Relaxed point defects in Ba2GaTaO6 (P63mc)

Each is one defect in a periodic cell, named by the atoms that it adds and removes. Nearby atoms may have rearranged, and its site needn't be the most stable one. Unless it was free, the lattice is the bulk crystal's, which may come from another functional.

One interstitial Cu atom (Ba24CuGa12O72Ta12, charge +1), loosely relaxed in r2SCAN:
121
Lattice="8.6223 4.9781 0 0 9.9562 0 0 0 18.7947" pbc="T T T"
O 1.43 7.442 0.001
O 7.169 7.456 0.003
Ta 0.021 6.607 1.098
Ta 5.745 6.651 1.101
Ta 2.847 11.587 1.098
Ba 5.747 13.258 2.066
O 2.875 3.281 2.273
O 1.417 5.804 2.292
O 4.329 5.798 2.271
O 7.158 5.8 2.275
O 5.742 8.263 2.295
O 1.45 10.778 2.289
O 4.29 10.79 2.275
O 7.201 10.782 2.267
O 8.611 13.235 2.273
Ba 2.874 8.283 2.593
Ba 8.62 8.282 2.594
Ga 2.868 4.963 3.288
Ga 5.746 9.943 3.288
Ga 8.619 14.917 3.288
O 0.005 1.502 4.723
Cu 5.73 3.313 4.676
O 1.551 4.218 4.728
O 4.121 4.239 4.68
O 2.868 6.485 4.727
Ba 0.005 6.62 4.691
Ba 5.746 6.632 4.69
O 1.312 9.189 4.721
O 4.435 9.189 4.728
O 7.054 9.173 4.724
O 5.766 11.397 4.682
Ba 2.859 11.601 4.691
O 7.362 14.187 4.69
Ta 2.847 4.983 6.052
Ta 5.753 9.915 6.051
Ta 0.024 9.958 6.05
Ba 0 3.307 6.94
Ba 2.873 8.288 6.942
O 2.888 3.305 7.108
O 1.426 5.805 7.112
O 4.322 5.787 7.104
O 7.177 5.789 7.107
O 5.748 8.273 7.11
O 1.451 10.781 7.108
O 4.318 10.792 7.103
O 7.183 10.789 7.107
O 8.61 13.26 7.109
Ba 5.751 13.267 7.325
Ga 0.003 6.625 8.304
Ga 5.75 6.623 8.304
Ga 2.875 11.604 8.304
O 1.425 2.486 9.405
O 0.003 4.948 9.404
Ba 2.87 4.972 9.444
O 1.453 7.463 9.408
O 4.298 7.462 9.403
O 7.202 7.462 9.406
Ba 0.012 9.949 9.443
O 2.88 9.926 9.404
Ba 5.752 9.932 9.443
O 5.753 4.951 9.462
O 4.326 12.438 9.461
O 7.175 12.438 9.461
Ta 0.002 3.307 10.518
Ta 2.877 8.283 10.517
Ta 5.752 13.262 10.624
O 0.005 1.668 11.698
O 1.422 4.126 11.696
O 4.332 4.125 11.736
O 2.876 6.646 11.698
O 1.462 9.106 11.697
O 4.297 9.101 11.696
O 7.207 9.103 11.696
O 5.75 11.623 11.736
O 7.172 14.081 11.736
Ba 0.01 6.62 11.998
Ba 5.751 6.631 11.998
Ba 2.871 11.598 11.999
Ga 2.865 4.971 12.717
Ga 0.016 9.95 12.716
Ga 5.752 9.928 12.715
Ba 0.001 3.305 14.102
O 2.869 3.448 14.114
O 1.554 5.724 14.114
O 4.184 5.731 14.116
O 7.316 5.727 14.113
Ba 2.876 8.281 14.103
O 0.012 8.427 14.114
O 5.752 8.417 14.113
O 1.322 10.707 14.117
O 4.432 10.69 14.113
O 7.065 10.694 14.115
Ba 5.751 13.261 14.125
Ta 2.869 4.967 15.416
Ta 0.006 9.945 15.416
Ta 5.748 9.935 15.416
Ba 0.001 6.622 16.312
Ba 5.748 6.624 16.313
Ba 2.875 11.599 16.315
O 1.431 4.128 16.49
O 4.319 4.131 16.473
O 2.871 6.63 16.494
O 8.621 6.629 16.493
O 1.442 9.11 16.493
O 4.305 9.106 16.49
O 7.19 9.108 16.493
O 5.747 11.609 16.472
O 7.178 14.085 16.471
Ga 5.747 13.261 17.587
Ga 2.872 8.282 17.668
Ga 8.621 8.282 17.667
O 1.441 2.462 18.792
O 0.009 4.977 18.789
Ba 2.863 4.969 18.786
O 5.748 4.992 18.755
O 4.324 7.453 18.792
Ba 0.008 9.948 18.787
Ba 5.744 9.929 18.786
O 2.865 9.954 18.793
O 4.285 12.419 18.756
O 7.208 12.416 18.753

One interstitial Cu atom (Ba24CuGa12O72Ta12, charge +3), loosely relaxed in r2SCAN:
121
Lattice="8.6223 4.9781 0 0 9.9562 0 0 0 18.7947" pbc="T T T"
O 7.18 7.469 0.004
O 2.871 9.96 0.003
Ta 0.025 6.623 1.058
Ta 5.75 6.657 1.071
Ta 2.859 11.605 1.071
Ba 5.762 13.268 1.971
O 2.891 3.293 2.272
O 1.412 5.821 2.284
O 4.341 5.809 2.272
O 7.144 5.788 2.273
O 5.75 8.272 2.293
O 1.459 10.797 2.293
O 4.308 10.831 2.272
O 7.206 10.811 2.259
O 8.611 13.245 2.258
Ba 2.875 8.302 2.507
Ba 8.619 8.29 2.507
Ga 2.861 4.986 3.237
Ga 5.763 9.97 3.243
Ga 8.617 14.915 3.243
O 4.153 4.241 4.643
Ba 0.048 6.609 4.647
Cu 5.661 3.364 4.692
O 1.621 4.193 4.71
O 8.513 6.399 4.691
O 2.918 6.458 4.713
Ba 5.752 6.727 4.659
O 1.242 9.176 4.709
O 4.461 9.34 4.69
O 7.044 9.265 4.711
O 5.821 11.543 4.678
Ba 2.795 11.566 4.66
O 7.282 14.065 4.68
Ta 2.823 5.008 6.101
Ta 0.008 9.94 6.097
Ta 5.768 9.951 6.097
Ba 2.881 8.309 6.986
Ba 8.616 8.283 6.986
O 1.423 0.827 7.074
O 2.896 3.312 7.082
O 1.417 5.817 7.097
O 4.326 5.792 7.082
O 7.15 5.783 7.086
O 5.743 8.306 7.075
O 4.315 10.825 7.087
O 7.188 10.816 7.108
O 8.597 13.255 7.11
Ba 5.748 13.273 7.416
Ga 2.884 1.666 8.334
Ga 5.747 6.624 8.335
Ga 8.617 11.618 8.35
O 1.417 2.497 9.372
O 0.004 4.953 9.382
O 1.46 7.475 9.383
O 4.293 7.479 9.372
O 7.204 7.477 9.372
O 2.873 9.934 9.373
Ba 0.004 0.003 9.47
O 4.321 2.494 9.468
Ba 2.871 4.978 9.47
O 5.748 4.965 9.467
Ba 5.746 9.95 9.469
O 7.175 12.45 9.474
Ta 0.001 3.317 10.524
Ta 2.875 8.296 10.524
Ta 5.749 13.274 10.652
O 0.002 1.68 11.679
O 1.418 4.135 11.679
O 4.327 4.138 11.733
O 7.169 4.138 11.737
O 2.877 6.659 11.679
O 1.459 9.117 11.677
O 4.295 9.113 11.679
O 7.204 9.112 11.677
O 5.748 11.634 11.737
Ba 0.009 6.632 12.007
Ba 5.75 6.644 12.006
Ba 2.869 11.61 12.006
Ga 2.859 4.987 12.717
Ga 5.75 9.935 12.717
Ga 0.019 9.965 12.717
Ba 0.002 3.317 14.1
O 2.871 3.464 14.101
O 1.56 5.737 14.099
O 4.183 5.739 14.101
O 7.324 5.742 14.102
Ba 2.876 8.296 14.099
O 0.02 8.443 14.102
O 5.756 8.43 14.101
O 1.325 10.713 14.101
O 4.438 10.698 14.102
O 7.069 10.696 14.101
Ba 5.749 13.274 14.127
Ta 2.869 4.981 15.413
Ta 5.75 9.947 15.414
Ta 0.009 9.96 15.414
Ba 0.004 6.635 16.288
Ba 5.751 6.637 16.292
Ba 2.876 11.614 16.293
O 0.005 1.665 16.483
O 1.434 4.143 16.481
O 4.321 4.143 16.455
O 2.877 6.643 16.481
O 1.447 9.125 16.484
O 4.308 9.12 16.483
O 7.192 9.119 16.485
O 5.751 11.623 16.453
O 7.181 14.099 16.454
Ga 5.75 13.274 17.549
Ga 0.003 3.316 17.648
Ga 2.878 8.296 17.648
O 5.749 5.013 18.727
O 4.283 12.427 18.727
O 7.221 12.425 18.721
O 1.444 2.476 18.792
O 0.015 4.982 18.786
Ba 2.875 4.978 18.766
O 1.441 7.453 18.785
O 4.326 7.469 18.792
Ba 5.751 9.946 18.767
Ba 0.011 9.96 18.769

One interstitial Cu atom (Ba24CuGa12O72Ta12, charge -1), loosely relaxed in r2SCAN:
121
Lattice="8.6223 4.9781 0 0 9.9562 0 0 0 18.7947" pbc="T T T"
Ba 8.492 4.949 0.027
Ba 5.836 9.972 0.037
O 1.351 2.412 0.073
O 0.059 4.936 0.065
O 4.313 7.588 0.063
O 7.226 7.616 0.119
O 2.449 9.612 0.342
Cu 4.496 3.086 0.583
Ta 0.044 6.616 1.121
Ta 5.746 6.713 1.115
Ta 2.7 11.385 1.104
O 3.101 3.275 2.123
O 1.477 5.762 2.327
O 4.363 5.821 2.283
O 7.143 5.793 2.328
O 0.042 8.256 2.329
O 4.245 10.749 2.318
O 7.211 10.827 2.336
O 5.785 8.322 2.378
O 1.367 0.876 2.472
Ba 2.886 8.241 2.631
Ba 8.613 8.297 2.557
Ba 5.892 13.266 2.858
Ga 2.946 4.915 3.244
Ga 5.735 9.977 3.311
Ga 8.598 14.918 3.351
O 1.639 4.156 4.663
O 4.239 4.213 4.722
O 2.897 6.475 4.742
Ba 0.05 6.599 4.711
Ba 5.772 6.658 4.698
Ba 2.885 11.59 4.692
O 8.593 6.492 4.795
O 1.327 9.183 4.78
O 4.447 9.183 4.764
O 7.095 9.214 4.762
O 5.741 11.463 4.757
O 7.334 14.153 4.777
Ta 2.901 4.964 6.003
Ta 5.767 9.936 6.045
Ta 0.028 9.955 6.067
Ba 0.018 3.311 6.938
Ba 2.891 8.278 6.945
Ba 5.763 13.264 6.963
O 2.889 3.294 7.09
O 1.435 5.777 7.07
O 4.328 5.791 7.1
O 7.188 5.787 7.139
O 0.012 8.274 7.128
O 5.765 8.271 7.111
O 1.463 10.783 7.127
O 4.318 10.773 7.12
O 7.199 10.789 7.121
Ga 0.003 6.633 8.283
Ga 5.759 6.627 8.286
Ga 2.887 11.612 8.283
O 1.43 2.499 9.399
O 0.003 4.963 9.39
Ba 2.874 4.975 9.396
O 5.748 4.964 9.408
O 1.46 7.468 9.384
O 4.302 7.475 9.394
O 7.205 7.472 9.396
O 2.877 9.944 9.407
Ba 0.002 9.953 9.429
Ba 5.75 9.953 9.42
O 4.329 12.453 9.396
O 7.173 12.455 9.413
Ta 0 3.322 10.503
Ta 5.744 3.32 10.513
Ta 2.875 8.295 10.504
O 4.321 4.139 11.672
O 7.16 4.142 11.692
O 1.407 4.151 11.667
O 2.864 6.66 11.661
O 8.621 6.664 11.681
O 1.449 9.112 11.679
O 4.288 9.112 11.682
O 7.197 9.111 11.671
O 5.736 11.638 11.681
Ba 2.869 1.668 11.961
Ba 5.74 6.644 11.979
Ba 8.61 11.621 11.98
Ga 2.86 4.989 12.676
Ga 8.617 4.986 12.698
Ga 5.744 9.957 12.708
O 2.831 3.498 14.048
O 4.154 5.785 14.043
O 1.302 0.773 14.074
Ba 5.741 3.336 14.083
O 1.528 5.774 14.061
O 7.304 5.759 14.091
Ba 2.865 8.321 14.094
Ba 8.595 8.329 14.093
O 5.727 8.454 14.093
O 4.415 10.721 14.082
O 7.054 10.7 14.066
O 8.621 13.436 14.099
Ta 0 0.026 15.413
Ta 2.845 5.031 15.377
Ta 5.727 9.982 15.432
Ba 2.835 1.723 16.16
O 4.307 4.209 16.321
Ba 5.725 6.691 16.285
Ba 8.616 11.63 16.324
O 7.188 4.166 16.437
O 2.88 6.693 16.446
O 5.813 11.662 16.363
O 1.425 4.17 16.479
O 8.596 6.669 16.478
O 7.181 9.143 16.483
O 1.431 9.16 16.496
O 4.279 9.186 16.519
Ga 5.805 3.396 17.597
Ga 2.841 8.331 17.729
Ga 8.618 8.295 17.712
O 3.854 11.497 18.425
O 5.861 5.416 18.579
Ba 2.821 5.096 18.728
O 7.436 12.349 18.696
O 1.472 7.314 18.776

One interstitial Cu atom (Ba24CuGa12O72Ta12, atomic moments summing to 0.9 μB), loosely relaxed in r2SCAN:
121
Lattice="8.6223 4.9781 0 0 9.9562 0 0 0 18.7947" pbc="T T T"
Ba 2.923 4.889 0.022
O 4.346 7.497 0.031
Ba 5.73 9.756 -0.001
Ba 8.587 14.893 0.019
O 1.403 2.411 0.053
O 0.064 4.898 0.079
O 1.598 7.333 0.13
O 7.201 7.482 0.068
O 2.783 9.87 0.08
Cu 5.89 12.496 0.367
Ta 5.746 6.608 1.129
Ta 0.104 6.547 1.171
Ta 2.787 11.518 1.197
O 7.129 5.736 2.319
O 4.336 5.751 2.303
O 5.743 8.258 2.343
O 7.146 10.809 2.264
O 2.869 3.222 2.366
O 1.45 5.72 2.392
O 1.374 10.725 2.369
O 4.252 10.745 2.352
O 8.62 13.174 2.361
Ba 2.877 8.244 2.596
Ba 8.602 8.249 2.592
Ba 5.724 3.345 2.918
Ga 2.881 4.915 3.346
Ga 5.738 9.936 3.302
Ga 8.592 14.862 3.339
O 2.883 6.467 4.739
O 8.587 6.471 4.744
Ba 0.01 6.605 4.735
Ba 5.739 6.655 4.732
O 7.059 9.208 4.716
Ba 2.84 11.581 4.745
O 1.56 4.18 4.77
O 4.189 4.2 4.775
O 1.3 9.172 4.758
O 4.425 9.178 4.751
O 5.732 11.471 4.759
O 7.293 14.144 4.777
Ta 5.739 9.948 6.038
Ta 2.858 4.973 6.063
Ta 0 9.953 6.058
Ba 2.872 8.29 6.941
Ba 8.614 8.291 6.939
Ba 5.744 13.267 6.972
O 1.441 0.834 7.11
O 2.876 3.304 7.126
O 1.424 5.813 7.115
O 4.313 5.81 7.115
O 7.172 5.805 7.117
O 5.755 8.278 7.103
O 4.3 10.781 7.11
O 7.192 10.781 7.104
O 8.62 13.259 7.121
Ga 2.872 1.661 8.291
Ga 5.746 6.638 8.286
Ga 8.618 11.616 8.287
Ba 0.001 0.006 9.413
O 1.422 2.505 9.39
O 4.326 2.497 9.394
Ba 2.869 4.985 9.417
O 5.745 4.964 9.392
O 1.448 7.48 9.398
O 4.293 7.481 9.391
O 7.199 7.475 9.396
O 2.871 9.944 9.389
O 8.62 9.943 9.389
Ba 5.747 9.954 9.407
O 7.167 12.455 9.39
Ta 0.001 3.325 10.495
Ta 5.747 3.321 10.481
Ta 2.873 8.304 10.496
O 0.018 1.69 11.666
O 4.332 4.142 11.667
O 7.162 4.142 11.664
O 1.414 4.156 11.67
O 2.869 6.669 11.669
O 1.46 9.134 11.672
O 4.294 9.119 11.664
O 7.203 9.117 11.664
O 5.751 11.646 11.668
Ba 2.874 1.67 11.941
Ba 0.003 6.648 11.933
Ba 5.748 6.654 11.937
Ga 2.879 4.988 12.662
Ga 8.616 4.988 12.662
Ga 5.75 9.96 12.67
Ba 5.746 3.339 13.976
O 7.358 5.791 14.034
O 4.425 10.709 14.049
O 1.375 0.803 14.087
O 2.835 3.497 14.061
O 1.516 5.784 14.064
O 4.157 5.777 14.056
Ba 2.885 8.321 14.059
Ba 8.614 8.318 14.056
O 5.745 8.441 14.068
O 0.038 8.477 14.058
O 7.076 10.705 14.053
Ta 0.079 0.062 15.358
Ta 2.793 5.037 15.355
Ta 5.742 9.971 15.375
O 4.272 4.203 16.337
O 7.174 4.242 16.29
Ba 5.742 6.702 16.258
Ba 8.604 11.63 16.292
O 5.744 11.676 16.3
Ba 2.891 1.677 16.359
O 0.008 1.694 16.476
O 1.423 4.156 16.482
O 2.862 6.668 16.472
O 1.417 9.115 16.501
O 7.178 9.142 16.488
O 4.295 9.155 16.476
Ga 5.744 3.564 17.232
Ga 0.014 3.297 17.716
Ga 2.855 8.259 17.729
O 5.741 5.215 18.625
O 7.658 12.384 18.635
O 4.071 12.256 18.781

One interstitial Cu atom (Ba24CuGa12O72Ta12, charge +2, atomic moments summing to 0.9 μB), loosely relaxed in r2SCAN:
121
Lattice="8.6223 4.9781 0 0 9.9562 0 0 0 18.7947" pbc="T T T"
O 1.442 2.462 0.005
O 0.014 4.972 0.001
O 1.438 7.44 0.004
O 4.326 7.457 0.004
O 7.176 7.457 0.009
O 2.868 9.95 0.008
Ta 0.026 6.609 1.081
Ta 5.749 6.65 1.088
Ta 2.852 11.589 1.089
Ba 5.756 13.258 1.993
O 2.887 3.281 2.278
O 1.416 5.806 2.3
O 4.339 5.798 2.278
O 7.15 5.787 2.28
O 5.748 8.262 2.302
O 1.455 10.782 2.302
O 4.301 10.808 2.279
O 7.204 10.794 2.271
O 8.609 13.233 2.273
Ba 2.876 8.288 2.545
Ba 8.62 8.279 2.545
Ga 2.872 4.968 3.269
Ga 5.756 9.958 3.272
Ga 8.612 14.906 3.273
Cu 5.693 3.33 4.688
O 1.602 4.192 4.723
O 4.16 4.226 4.664
O 8.562 6.427 4.712
O 2.903 6.458 4.726
Ba 0.034 6.606 4.672
Ba 5.753 6.685 4.678
O 1.272 9.174 4.721
O 7.052 9.219 4.724
O 4.452 9.266 4.712
O 5.801 11.48 4.683
Ba 2.821 11.568 4.678
O 7.308 14.108 4.687
Ta 2.83 4.992 6.087
Ta 0.016 9.941 6.079
Ta 5.76 9.926 6.08
Ba 2.879 8.292 6.974
Ba 8.619 8.275 6.975
O 2.895 3.299 7.097
O 1.422 5.803 7.108
O 4.327 5.78 7.096
O 7.161 5.778 7.099
O 5.746 8.284 7.096
O 1.434 10.773 7.094
O 4.315 10.803 7.098
O 7.186 10.798 7.111
O 8.6 13.249 7.112
Ba 5.75 13.26 7.4
Ga 5.748 6.617 8.328
Ga 2.88 11.604 8.327
Ga 8.618 11.605 8.338
O 1.419 2.486 9.389
O 0.003 4.943 9.396
O 1.457 7.463 9.396
O 4.293 7.464 9.39
O 7.203 7.465 9.391
O 2.875 9.921 9.39
Ba 2.869 4.968 9.465
O 5.748 4.952 9.472
Ba 0.006 9.948 9.464
Ba 5.748 9.936 9.463
O 4.322 12.438 9.471
O 7.175 12.438 9.475
Ta 0.001 3.305 10.527
Ta 2.875 8.284 10.527
Ta 5.749 13.262 10.645
O 0.002 1.667 11.691
O 1.42 4.124 11.691
O 4.329 4.125 11.741
O 2.876 6.646 11.692
O 1.458 9.104 11.69
O 4.295 9.102 11.69
O 7.205 9.102 11.689
O 5.748 11.623 11.742
O 7.168 14.081 11.743
Ba 0.01 6.619 12.009
Ba 5.75 6.633 12.008
Ba 2.867 11.597 12.008
Ga 2.861 4.972 12.725
Ga 5.75 9.926 12.722
Ga 0.016 9.951 12.724
Ba 0.002 3.304 14.107
O 2.866 3.448 14.113
O 1.556 5.725 14.112
O 4.183 5.73 14.114
O 7.318 5.73 14.113
Ba 2.877 8.283 14.107
O 0.013 8.427 14.113
O 5.751 8.417 14.111
O 1.322 10.705 14.113
O 4.433 10.689 14.112
O 7.067 10.691 14.113
Ba 5.751 13.261 14.135
Ta 2.87 4.966 15.418
Ta 0.008 9.945 15.418
Ta 5.75 9.934 15.417
Ba 0.002 6.622 16.305
Ba 5.75 6.624 16.307
Ba 2.875 11.6 16.308
O 0.002 1.652 16.494
O 1.432 4.13 16.492
O 4.321 4.129 16.469
O 2.875 6.63 16.493
O 1.445 9.11 16.494
O 4.306 9.107 16.493
O 7.192 9.107 16.494
O 5.749 11.61 16.467
O 7.178 14.085 16.468
Ga 5.75 13.259 17.568
Ga 0.002 3.303 17.66
Ga 2.876 8.282 17.66
O 5.749 4.998 18.744
O 4.283 12.415 18.744
O 7.217 12.412 18.741
Ba 2.871 4.967 18.78
Ba 0.01 9.948 18.782
Ba 5.749 9.932 18.781
